Relaxed structures from a DFT study of a C dangling bond (backed by three Si) near the interface of SiO2 on the polar faces of 4H-SiC (model 3)

They can include metastable forms and reference structures, such as a clean host or a free molecule. Learned potentials proposed many of the starting structures, and made any amorphous part.

A reaction's end (C91H9O62Si119, net moment 1 μB), relaxed in r2SCAN:
281
Lattice="11.0972 0 0 -0.4268 11.089 0 -0.2774 0.1456 26.3739" pbc="T T T"
C 4.115 4.496 0.601
C 3.259 7.494 0.591
C 0.03 0.058 0.744
C 8.023 0.793 0.664
C 5.021 1.532 0.695
C 10.123 3.017 0.723
C 7.133 3.775 0.665
C 1.146 5.226 0.738
C 5.498 9.652 0.673
C 1.952 2.19 0.752
C 9.29 5.973 0.787
C 6.301 6.717 0.759
C 0.325 8.179 0.789
C 8.503 8.987 0.815
C 2.407 10.416 0.839
Si 3.709 2.756 1.235
Si 9.764 1.268 1.267
Si 6.731 2.035 1.3
Si 0.719 3.503 1.331
Si 8.844 4.248 1.316
Si 5.844 4.986 1.296
Si 2.857 5.744 1.259
Si 8.021 7.209 1.339
Si 5.001 7.948 1.295
Si 4.181 10.891 1.279
Si -0.113 6.462 1.362
Si 2.018 8.665 1.377
Si 10.221 9.452 1.403
Si 7.166 10.189 1.361
Si 1.616 0.55 1.618
C 9.723 1.279 3.194
C 6.722 2.026 3.191
C 3.717 2.764 3.163
C 0.741 3.502 3.225
C 8.849 4.24 3.211
C 5.853 4.983 3.188
C 2.878 5.733 3.173
C -0.103 6.463 3.247
C 8.011 7.22 3.225
C 5.002 7.945 3.193
C 7.16 10.166 3.234
C 4.163 10.892 3.195
C 2.032 8.67 3.261
C 10.171 9.429 3.28
C 1.608 0.546 3.407
Si 6.296 0.302 3.842
Si 8.434 2.513 3.832
Si 5.432 3.259 3.815
Si 2.453 4.004 3.824
Si 7.571 5.478 3.832
Si 4.578 6.218 3.826
Si 6.717 8.435 3.843
Si 3.338 1.051 3.883
Si 0.305 1.796 3.902
Si 10.56 4.739 3.857
Si 1.605 6.946 3.868
Si 9.72 7.699 3.875
Si 3.737 9.172 3.858
Si 0.761 9.889 3.944
Si 8.873 10.656 3.868
C 6.298 0.296 5.737
C 8.434 2.513 5.732
C 5.439 3.257 5.716
C 2.459 4.002 5.73
C 7.574 5.477 5.73
C 4.583 6.218 5.725
C 6.718 8.429 5.739
C 3.326 1.046 5.77
C 0.317 1.789 5.783
C 10.569 4.741 5.752
C 1.608 6.952 5.761
C 9.716 7.696 5.767
C 3.737 9.175 5.754
C 0.757 9.903 5.817
C 8.865 10.649 5.761
Si 6.721 2.024 6.348
Si 5.863 4.985 6.347
Si 1.608 0.555 6.404
Si 9.71 1.286 6.382
Si 3.739 2.775 6.368
Si 0.755 3.515 6.384
Si 8.861 4.245 6.355
Si 2.885 5.722 6.374
Si -0.099 6.466 6.388
Si 8.005 7.202 6.366
Si 5.011 7.937 6.37
Si 2.038 8.671 6.409
Si 10.14 9.416 6.412
Si 7.153 10.15 6.369
Si 4.169 10.895 6.382
C 6.72 2.019 8.232
C 8.87 4.248 8.238
C 5.862 4.985 8.235
C 1.604 0.554 8.298
C 9.715 1.28 8.259
C 3.733 2.773 8.25
C 0.76 3.514 8.274
C 2.882 5.724 8.266
C -0.091 6.475 8.279
C 8.012 7.203 8.251
C 5.009 7.933 8.259
C 2.034 8.675 8.299
C 10.143 9.42 8.303
C 7.155 10.14 8.257
C 4.162 10.892 8.264
Si 7.155 3.753 8.837
Si 10.988 0.058 8.932
Si 8.007 0.782 8.864
Si 5.003 1.536 8.873
Si 2.04 2.283 8.92
Si 10.145 3.003 8.877
Si 4.152 4.489 8.889
Si 1.179 5.239 8.914
Si 9.298 5.979 8.883
Si 6.307 6.712 8.87
Si 3.306 7.438 8.924
Si 0.328 8.196 8.947
Si 8.442 8.915 8.922
Si 5.444 9.657 8.886
Si 2.457 10.402 8.919
C 8.002 0.769 10.738
C 7.16 3.754 10.701
C 6.316 6.714 10.749
C -0.115 0.065 10.844
C 4.994 1.535 10.758
C 2.044 2.288 10.829
C 10.147 2.992 10.757
C 4.145 4.489 10.783
C 1.175 5.241 10.815
C 9.316 5.983 10.769
C 3.298 7.433 10.834
C 8.454 8.905 10.837
C 5.442 9.65 10.771
C 2.455 10.406 10.814
C 0.335 8.21 10.868
Si 6.721 2.021 11.289
Si 8.879 4.246 11.315
Si 5.874 4.985 11.312
Si 1.606 0.559 11.444
Si 9.666 1.292 11.431
Si 0.739 3.515 11.416
Si 8.022 7.159 11.441
Si 5.023 7.919 11.395
Si 7.153 10.138 11.392
Si 4.171 10.891 11.396
Si 3.76 2.779 11.471
Si 2.871 5.702 11.478
Si -0.087 6.479 11.467
Si 2.049 8.697 11.496
Si 10.148 9.437 11.52
C 6.717 2.001 13.099
C 8.906 4.257 13.137
C 5.858 4.99 13.128
C 1.608 0.591 13.327
C 0.711 3.52 13.296
C 5.029 7.886 13.268
C 7.141 10.113 13.268
C 4.192 10.886 13.28
C 9.614 1.302 13.358
C 2.866 5.679 13.438
C -0.062 6.49 13.388
C 8.028 7.114 13.369
C 2.082 8.724 13.433
C 3.793 2.784 13.452
C 10.156 9.463 13.484
Si 6.325 0.337 13.78
Si 0.241 1.797 13.848
Si 3.362 1.027 13.922
Si 8.285 2.657 13.866
Si 5.649 3.304 13.897
Si 10.515 4.761 13.889
Si 7.537 5.269 13.888
Si 4.633 6.144 13.864
Si 6.741 8.356 13.851
Si 2.39 3.917 14.047
Si 1.651 6.998 14.04
Si 9.716 7.686 14.023
Si 3.856 9.164 13.97
Si 8.78 10.663 14.004
Si 0.808 9.995 14.074
C 7.166 3.733 15.116
O 6.45 0.558 15.398
O 3.428 0.847 15.546
O 0.097 1.862 15.461
O 10.219 4.822 15.52
O 4.853 5.951 15.476
H 9.703 7.652 15.506
O 6.703 8.255 15.477
O 4.225 9.146 15.604
O 8.46 10.675 15.64
O 2.053 3.636 15.682
O 1.775 7.194 15.678
O 1.019 10.243 15.72
H 7.173 3.726 16.201
Si 1.02 2.642 16.529
Si 5.547 8.747 16.502
Si 7.113 11.101 16.461
Si 2.408 0.165 16.599
Si 10.52 4.874 17.105
Si 4.713 6.046 17.072
Si 1.869 6.75 17.232
O 1.712 1.442 17.346
O 6.298 9.952 17.289
O 7.926 1.195 17.472
O 0.008 3.422 17.521
O 0.595 5.865 17.509
O 3.181 5.863 17.494
O 5.21 7.532 17.516
O 5.521 4.853 17.778
O 2.74 10.525 17.811
O 9.325 5.483 18.015
O 1.839 7.851 18.416
Si 7.616 1.666 18.965
O 7.049 3.178 19.001
Si 5.732 4.095 19.187
Si 9.628 6.27 19.429
O 10.515 7.646 19.413
Si 2.593 10.524 19.425
O 4.477 3.159 19.601
O 6.546 0.676 19.692
Si 0.916 8.217 19.711
O 9.006 1.625 19.795
O 1.164 9.828 19.829
O 3.842 9.608 19.924
O 8.169 6.694 19.957
O 3.074 0.932 20.059
O 5.975 5.218 20.321
O 10.409 5.175 20.353
O 5.886 7.865 20.535
Si 3.858 2.178 20.745
Si 6.785 6.544 20.763
Si 4.781 8.93 21.054
O 1.359 7.622 21.163
Si 6.286 0.6 21.304
Si 9.051 1.713 21.403
O 5.034 1.548 21.666
O 2.939 3.061 21.729
O 9.394 3.215 21.848
Si 10.365 4.504 21.823
O 5.584 10.16 21.762
O 10.129 0.684 22.014
O 7.606 1.24 21.991
O 2.781 5.705 22.12
O 3.811 8.128 22.059
O 7.175 6.332 22.322
Si 2.456 7.285 22.306
O 0.703 4.111 22.424
Si 2.302 4.242 22.619
O 9.71 5.601 22.792
O 8.766 9.631 23.253
Si 8.29 5.978 23.428
Si 9.499 11.067 23.446
O 1.981 7.635 23.856
O -0.13 11.036 24.116
O 2.72 4.141 24.199
H 6.087 6.511 24.331
O 8.639 7.27 24.317
Si 8.067 8.749 24.417
O 9.005 0.825 24.461
O 7.869 4.827 24.46
O 6.459 8.678 24.503
O 5.301 4.189 24.601
O 7.098 2.423 24.662
O 3.953 9.106 24.686
O 5.917 11.129 24.67
O 3.988 6.397 24.757
Si 3.904 4.811 25.107
Si 3.126 7.749 25.056
Si 7.569 0.995 25.187
Si 6.776 3.889 25.183
Si 5.368 9.692 25.192
Si 0.82 0.397 25.565
O 1.363 1.969 25.706
O 8.555 9.432 25.791
O 1.74 10.547 25.787
H 4.748 1.66 25.97
H 9.879 3.189 25.998
H 0.813 5.365 26.012
H 6.053 6.849 26.031
H 9.048 6.132 26.072
H 0.05 8.339 26.065

A reaction's end (C91H7O62Si119, net moment 1 μB), relaxed in r2SCAN:
279
Lattice="11.0972 0 0 -0.4268 11.089 0 -0.2774 0.1456 26.3739" pbc="T T T"
C 4.121 4.496 0.591
C 3.265 7.487 0.577
C 0.033 0.053 0.735
C 8.025 0.788 0.66
C 5.022 1.525 0.685
C 1.953 2.185 0.737
C 10.125 3.008 0.707
C 7.124 3.759 0.667
C 1.152 5.218 0.718
C 6.298 6.71 0.741
C 5.503 9.645 0.665
C 0.327 8.18 0.767
C 8.501 8.993 0.807
C 2.409 10.412 0.828
C 9.279 5.967 0.901
Si 3.71 2.753 1.22
Si 2.861 5.739 1.248
Si 9.765 1.261 1.26
Si 6.729 2.025 1.298
Si 0.719 3.498 1.318
Si 8.837 4.229 1.293
Si 5.844 4.981 1.292
Si -0.103 6.46 1.327
Si 8.009 7.217 1.315
Si 5.002 7.943 1.288
Si 4.183 10.884 1.269
Si 2.022 8.66 1.36
Si 10.223 9.447 1.392
Si 7.164 10.188 1.363
Si 1.619 0.545 1.607
C 9.724 1.275 3.187
C 6.72 2.021 3.188
C 3.717 2.761 3.151
C 0.741 3.499 3.212
C 8.849 4.233 3.203
C 5.853 4.981 3.181
C 2.879 5.73 3.163
C -0.101 6.461 3.231
C 8.005 7.222 3.216
C 5.002 7.942 3.186
C 2.033 8.667 3.248
C 7.157 10.166 3.233
C 4.163 10.889 3.187
C 10.171 9.426 3.269
C 1.608 0.544 3.397
Si 6.293 0.299 3.84
Si 8.433 2.506 3.826
Si 5.431 3.256 3.808
Si 2.453 4.001 3.814
Si 10.56 4.737 3.842
Si 7.571 5.476 3.821
Si 4.578 6.215 3.819
Si 6.713 8.436 3.839
Si 3.736 9.17 3.85
Si 3.338 1.049 3.873
Si 0.305 1.794 3.893
Si 1.607 6.944 3.857
Si 9.72 7.696 3.861
Si 0.761 9.886 3.933
Si 8.873 10.652 3.862
C 6.296 0.295 5.734
C 8.432 2.511 5.726
C 5.438 3.256 5.71
C 2.458 4 5.721
C 10.568 4.74 5.74
C 7.574 5.476 5.721
C 4.582 6.216 5.718
C 6.716 8.428 5.734
C 3.735 9.173 5.747
C 3.325 1.045 5.762
C 0.316 1.788 5.775
C 1.607 6.951 5.752
C 9.715 7.694 5.756
C 0.756 9.901 5.808
C 8.865 10.647 5.755
Si 6.719 2.023 6.343
Si 8.86 4.244 6.347
Si 5.862 4.984 6.34
Si 1.607 0.553 6.397
Si 9.709 1.284 6.376
Si 3.737 2.774 6.361
Si 0.753 3.515 6.376
Si 2.883 5.72 6.367
Si -0.1 6.464 6.379
Si 8.004 7.2 6.359
Si 5.009 7.936 6.364
Si 2.037 8.669 6.402
Si 10.139 9.414 6.404
Si 7.152 10.149 6.364
Si 4.167 10.894 6.377
C 6.718 2.019 8.227
C 3.73 2.773 8.244
C 8.868 4.248 8.231
C 5.86 4.985 8.229
C 8.011 7.203 8.245
C 1.602 0.554 8.292
C 9.713 1.28 8.253
C 0.758 3.514 8.267
C 2.88 5.724 8.26
C -0.093 6.475 8.272
C 5.007 7.933 8.255
C 2.032 8.674 8.293
C 10.142 9.419 8.296
C 7.154 10.14 8.253
C 4.159 10.891 8.259
Si 7.153 3.754 8.832
Si 10.986 0.057 8.927
Si 8.005 0.782 8.86
Si 5.001 1.537 8.868
Si 2.037 2.283 8.915
Si 10.143 3.004 8.871
Si 4.15 4.489 8.884
Si 1.178 5.239 8.909
Si 9.296 5.979 8.878
Si 6.305 6.712 8.865
Si 3.304 7.438 8.919
Si 0.326 8.195 8.942
Si 8.44 8.915 8.917
Si 5.442 9.657 8.882
Si 2.454 10.402 8.914
C 7.999 0.771 10.733
C 7.158 3.756 10.697
C 6.314 6.716 10.745
C 10.98 0.066 10.839
C 4.991 1.536 10.753
C 2.041 2.29 10.825
C 10.145 2.994 10.752
C 4.143 4.491 10.779
C 1.173 5.243 10.812
C 9.314 5.984 10.765
C 3.296 7.434 10.831
C 8.451 8.906 10.833
C 5.439 9.65 10.768
C 2.451 10.407 10.809
C 0.332 8.21 10.864
Si 6.718 2.023 11.284
Si 8.876 4.248 11.312
Si 5.871 4.987 11.309
Si 1.603 0.561 11.44
Si 9.663 1.294 11.427
Si 0.735 3.517 11.414
Si 8.02 7.16 11.438
Si 5.02 7.92 11.393
Si 7.151 10.139 11.389
Si 4.168 10.893 11.391
Si 3.757 2.781 11.467
Si 2.87 5.703 11.477
Si -0.09 6.48 11.465
Si 2.046 8.698 11.493
Si 10.146 9.439 11.516
C 6.713 2.004 13.094
C 8.903 4.26 13.135
C 5.854 4.992 13.127
C 1.604 0.594 13.324
C 0.706 3.523 13.295
C 5.026 7.887 13.269
C 7.137 10.116 13.265
C 4.188 10.89 13.275
C 9.611 1.305 13.354
C 3.789 2.787 13.449
C 2.865 5.682 13.441
C -0.065 6.492 13.388
C 8.024 7.116 13.368
C 2.078 8.727 13.43
C 10.152 9.466 13.482
Si 6.321 0.34 13.776
Si 0.237 1.8 13.846
Si 3.359 1.03 13.919
Si 8.281 2.659 13.863
Si 5.645 3.306 13.893
Si 10.51 4.764 13.893
Si 7.534 5.271 13.886
Si 4.632 6.145 13.873
Si 6.737 8.359 13.851
Si 2.386 3.919 14.046
Si 1.649 7.001 14.039
Si 9.713 7.689 14.021
Si 3.852 9.168 13.965
Si 8.775 10.667 14.002
Si 0.805 9.998 14.071
C 7.161 3.734 15.114
O 6.446 0.566 15.393
O 3.423 0.852 15.543
O 0.09 1.868 15.46
O 10.205 4.83 15.526
O 4.862 5.945 15.487
H 9.699 7.657 15.504
O 6.697 8.263 15.477
O 4.22 9.157 15.598
O 8.455 10.685 15.638
O 2.048 3.639 15.681
O 1.776 7.201 15.677
O 1.017 10.246 15.718
H 7.167 3.727 16.199
Si 1.013 2.647 16.528
Si 5.541 8.76 16.499
Si 7.108 11.114 16.459
Si 2.405 0.169 16.598
Si 10.511 4.882 17.112
Si 4.714 6.057 17.085
Si 1.868 6.753 17.23
O 1.706 1.446 17.344
O 6.293 9.964 17.285
O 7.916 1.209 17.471
O 0.003 3.428 17.521
O 0.59 5.874 17.504
O 3.178 5.862 17.49
O 5.194 7.552 17.515
O 5.53 4.897 17.835
O 2.739 10.53 17.81
O 9.326 5.488 18.043
O 1.84 7.852 18.417
Si 7.615 1.676 18.968
O 7.053 3.188 19.013
Si 5.747 4.116 19.232
O 10.521 7.646 19.426
Si 2.607 10.525 19.425
Si 9.637 6.267 19.462
O 4.487 3.18 19.635
O 6.544 0.686 19.695
Si 0.923 8.217 19.716
O 9.008 1.623 19.792
O 1.18 9.827 19.838
O 3.859 9.607 19.915
O 8.193 6.678 20.038
O 3.093 0.934 20.058
O 6.015 5.204 20.397
O 10.43 5.174 20.377
O 5.9 7.856 20.548
Si 3.865 2.179 20.761
Si 6.802 6.547 20.839
Si 4.793 8.928 21.051
O 1.366 7.616 21.166
Si 6.291 0.601 21.307
Si 9.062 1.698 21.4
O 5.04 1.546 21.681
O 2.932 3.044 21.749
Si 10.369 4.498 21.844
O 5.593 10.159 21.759
O 9.419 3.194 21.857
O 10.129 0.651 22.001
O 7.614 1.237 21.992
O 2.802 5.695 22.094
O 3.816 8.131 22.052
Si 2.473 7.272 22.297
O 7.161 6.399 22.418
O 0.709 4.125 22.451
Si 2.309 4.246 22.623
O 9.688 5.579 22.814
O 8.746 9.615 23.256
Si 9.498 11.044 23.438
Si 8.305 6.001 23.49
O 2.01 7.597 23.855
O -0.129 11.009 24.108
O 2.724 4.177 24.204
O 8.687 7.271 24.398
Si 8.063 8.732 24.433
O 9.026 0.828 24.452
O 7.82 4.886 24.523
O 6.454 8.607 24.516
O 5.301 4.163 24.592
O 7.126 2.42 24.657
O 4.073 6.412 24.748
O 3.959 9.112 24.677
O 5.959 11.095 24.653
Si 3.162 7.735 25.043
Si 3.928 4.827 25.098
Si 7.59 0.985 25.18
Si 6.769 3.874 25.191
Si 5.387 9.668 25.181
Si 0.819 0.39 25.552
O 1.359 1.965 25.69
O 8.517 9.48 25.787
O 1.744 10.548 25.777
H 4.755 1.652 25.96
H 9.883 3.173 25.983
H 0.829 5.35 25.993
H 6.033 6.854 26.02
H 0.053 8.347 26.043

A reaction's end (C91H9O62Si119, net moment 1 μB), relaxed in HSE06:
281
Lattice="11.0972 0 0 -0.4268 11.089 0 -0.2774 0.1456 26.3739" pbc="T T T"
C 4.108 4.492 0.611
C 3.262 7.484 0.597
C 8.022 0.787 0.687
C 5.017 1.525 0.714
C 7.119 3.761 0.688
C 1.145 5.215 0.748
C 5.5 9.644 0.694
C 0.029 0.056 0.764
C 1.949 2.182 0.768
C 10.116 3.008 0.764
C 6.294 6.71 0.767
C 0.324 8.177 0.795
C 8.502 8.987 0.824
C 2.402 10.411 0.843
C 9.273 5.965 0.933
Si 9.76 1.261 1.297
Si 6.725 2.025 1.322
Si 3.704 2.751 1.252
Si 8.829 4.228 1.331
Si 5.835 4.981 1.312
Si 2.855 5.739 1.272
Si 8.003 7.218 1.348
Si 4.997 7.941 1.313
Si 4.177 10.883 1.293
Si 0.715 3.496 1.356
Si -0.106 6.459 1.359
Si 2.019 8.659 1.383
Si 10.22 9.447 1.419
Si 7.164 10.184 1.384
Si 1.617 0.544 1.637
C 9.72 1.273 3.216
C 6.717 2.022 3.209
C 3.714 2.763 3.176
C 0.739 3.499 3.244
C 8.842 4.235 3.232
C 5.848 4.981 3.2
C 2.876 5.731 3.183
C 8.001 7.222 3.242
C 4.997 7.942 3.208
C 4.159 10.889 3.207
C -0.104 6.461 3.256
C 2.031 8.667 3.268
C 10.168 9.426 3.293
C 7.156 10.165 3.253
C 1.606 0.543 3.425
Si 8.429 2.506 3.848
Si 5.428 3.257 3.827
Si 2.451 4.003 3.837
Si 7.565 5.478 3.842
Si 4.574 6.216 3.837
Si 6.291 0.299 3.856
Si 3.337 1.049 3.895
Si 0.302 1.793 3.917
Si 10.555 4.738 3.865
Si 1.604 6.945 3.876
Si 9.716 7.696 3.882
Si 6.709 8.436 3.859
Si 3.733 9.17 3.869
Si 8.87 10.651 3.884
Si 0.759 9.886 3.954
C 6.294 0.296 5.747
C 8.43 2.512 5.743
C 5.436 3.258 5.725
C 2.456 4.003 5.738
C 7.57 5.478 5.738
C 4.579 6.219 5.733
C 6.713 8.43 5.75
C 3.323 1.048 5.778
C 0.314 1.79 5.793
C 10.566 4.742 5.758
C 1.605 6.953 5.768
C 9.713 7.696 5.772
C 3.732 9.175 5.762
C 0.754 9.902 5.825
C 8.862 10.648 5.772
Si 1.605 0.555 6.41
Si 9.707 1.286 6.389
Si 6.716 2.024 6.355
Si 3.736 2.777 6.374
Si 0.752 3.517 6.389
Si 8.857 4.246 6.359
Si 5.859 4.987 6.353
Si 2.881 5.723 6.38
Si -0.102 6.467 6.392
Si 8.001 7.202 6.371
Si 5.006 7.938 6.376
Si 2.035 8.671 6.415
Si 10.137 9.416 6.417
Si 7.149 10.15 6.376
Si 4.165 10.896 6.389
C 6.716 2.022 8.235
C 8.867 4.252 8.239
C 5.858 4.989 8.237
C 1.601 0.557 8.301
C 9.712 1.283 8.262
C 3.729 2.776 8.253
C 0.758 3.518 8.277
C 2.878 5.728 8.268
C -0.094 6.479 8.281
C 8.009 7.206 8.253
C 5.005 7.936 8.263
C 2.031 8.678 8.302
C 10.141 9.422 8.306
C 7.152 10.143 8.261
C 4.158 10.895 8.268
Si 7.152 3.757 8.835
Si 10.985 0.061 8.933
Si 8.004 0.785 8.863
Si 4.998 1.54 8.873
Si 2.036 2.287 8.921
Si 10.143 3.007 8.875
Si 4.148 4.493 8.89
Si 1.177 5.244 8.915
Si 9.296 5.983 8.882
Si 6.304 6.716 8.868
Si 3.302 7.442 8.926
Si 0.326 8.2 8.949
Si 8.439 8.918 8.923
Si 5.44 9.66 8.887
Si 2.453 10.405 8.92
C 7.999 0.774 10.732
C 7.158 3.761 10.696
C 6.314 6.721 10.744
C 10.979 0.071 10.841
C 4.989 1.541 10.754
C 2.041 2.296 10.827
C 10.145 2.998 10.752
C 4.141 4.495 10.78
C 1.173 5.249 10.812
C 9.316 5.99 10.764
C 3.294 7.439 10.834
C 8.452 8.91 10.833
C 5.438 9.655 10.769
C 2.451 10.412 10.812
C 0.333 8.217 10.866
Si 6.718 2.027 11.276
Si 8.878 4.253 11.306
Si 5.87 4.992 11.301
Si 1.602 0.567 11.438
Si 9.662 1.3 11.424
Si 0.735 3.524 11.41
Si 8.02 7.164 11.434
Si 5.02 7.924 11.389
Si 7.151 10.144 11.383
Si 4.168 10.898 11.39
Si 3.757 2.786 11.468
Si 2.869 5.709 11.477
Si -0.089 6.486 11.463
Si 2.046 8.704 11.494
Si 10.146 9.445 11.514
C 6.713 2.008 13.083
C 8.907 4.267 13.126
C 5.854 4.998 13.114
C 1.603 0.603 13.319
C 9.607 1.314 13.347
C 0.706 3.533 13.288
C 5.027 7.891 13.261
C 7.139 10.12 13.255
C 4.189 10.896 13.272
C 3.793 2.795 13.445
C 2.864 5.688 13.436
C -0.062 6.502 13.379
C 8.026 7.116 13.358
C 2.081 8.736 13.429
C 10.154 9.473 13.472
Si 6.324 0.345 13.764
Si 0.234 1.81 13.835
Si 8.279 2.667 13.848
Si 6.74 8.363 13.835
Si 3.358 1.038 13.913
Si 5.648 3.313 13.878
Si 10.512 4.777 13.885
Si 7.534 5.274 13.87
Si 4.634 6.149 13.862
Si 2.385 3.926 14.037
Si 1.65 7.01 14.036
Si 9.713 7.696 14.008
Si 3.857 9.174 13.959
Si 8.776 10.673 13.988
Si 0.806 10.008 14.065
C 7.161 3.74 15.09
O 6.454 0.569 15.377
O 0.08 1.886 15.446
O 3.417 0.863 15.535
O 10.214 4.861 15.515
O 4.867 5.947 15.472
H 9.695 7.669 15.49
O 6.712 8.267 15.459
O 4.236 9.156 15.588
O 8.46 10.687 15.621
O 2.041 3.649 15.667
O 1.775 7.207 15.673
O 1.013 10.264 15.709
H 7.165 3.734 16.175
Si 7.116 11.115 16.439
Si 1 2.667 16.511
Si 5.558 8.76 16.481
Si 2.393 0.191 16.588
Si 10.519 4.915 17.1
Si 4.73 6.062 17.068
Si 1.88 6.769 17.228
O 1.692 1.467 17.326
O 6.308 9.965 17.265
O 7.921 1.214 17.444
O -0.011 3.452 17.501
O 0.612 5.879 17.509
O 3.196 5.889 17.483
O 5.223 7.55 17.495
O 5.542 4.892 17.805
O 2.724 10.561 17.805
O 9.337 5.552 18.013
O 1.85 7.867 18.414
Si 7.636 1.677 18.941
O 7.091 3.196 18.991
Si 5.783 4.123 19.203
Si 9.634 6.335 19.43
O 10.534 7.7 19.415
Si 2.617 10.56 19.419
O 4.528 3.192 19.62
O 6.553 0.71 19.67
Si 0.943 8.242 19.716
O 9.032 1.576 19.754
O 1.205 9.848 19.846
O 3.879 9.655 19.901
O 3.1 0.97 20.048
O 8.19 6.758 19.994
O 6.058 5.224 20.35
O 10.404 5.243 20.352
O 5.881 7.869 20.543
Si 3.891 2.205 20.746
Si 6.813 6.578 20.806
Si 4.804 8.97 21.038
O 1.386 7.63 21.162
Si 6.315 0.63 21.281
Si 9.096 1.685 21.359
O 5.056 1.557 21.664
O 2.98 3.091 21.733
O 5.633 10.187 21.732
O 9.505 3.181 21.75
Si 10.391 4.523 21.791
O 10.123 0.631 22.011
O 7.633 1.284 21.953
O 2.884 5.748 22.088
O 3.813 8.213 22.052
O 0.766 4.223 22.34
Si 2.501 7.312 22.294
O 7.179 6.407 22.377
Si 2.354 4.303 22.585
O 9.668 5.52 22.816
O 8.782 9.594 23.283
Si 8.291 5.987 23.471
Si 9.497 11.038 23.455
O 2.037 7.603 23.857
H 10.161 3.033 24.149
O -0.135 11.046 24.135
O 2.713 4.21 24.18
H -0.216 3.093 24.317
O 8.684 7.252 24.378
O 8.992 0.784 24.463
O 7.759 4.902 24.51
O 6.472 8.628 24.544
Si 8.082 8.719 24.453
O 5.273 4.12 24.627
O 7.148 2.426 24.684
O 3.973 9.101 24.707
O 5.934 11.107 24.693
O 4.082 6.403 24.781
Si 3.912 4.819 25.113
Si 3.173 7.728 25.061
Si 7.577 0.982 25.208
Si 6.753 3.873 25.209
Si 5.392 9.668 25.213
Si 0.817 0.396 25.585
O 1.376 1.962 25.742
O 8.541 9.435 25.819
O 1.734 10.549 25.811
H 4.747 1.655 25.99
H 9.871 3.178 26.045
H 0.818 5.345 26.025
H 6.032 6.859 26.047
H 0.047 8.342 26.073
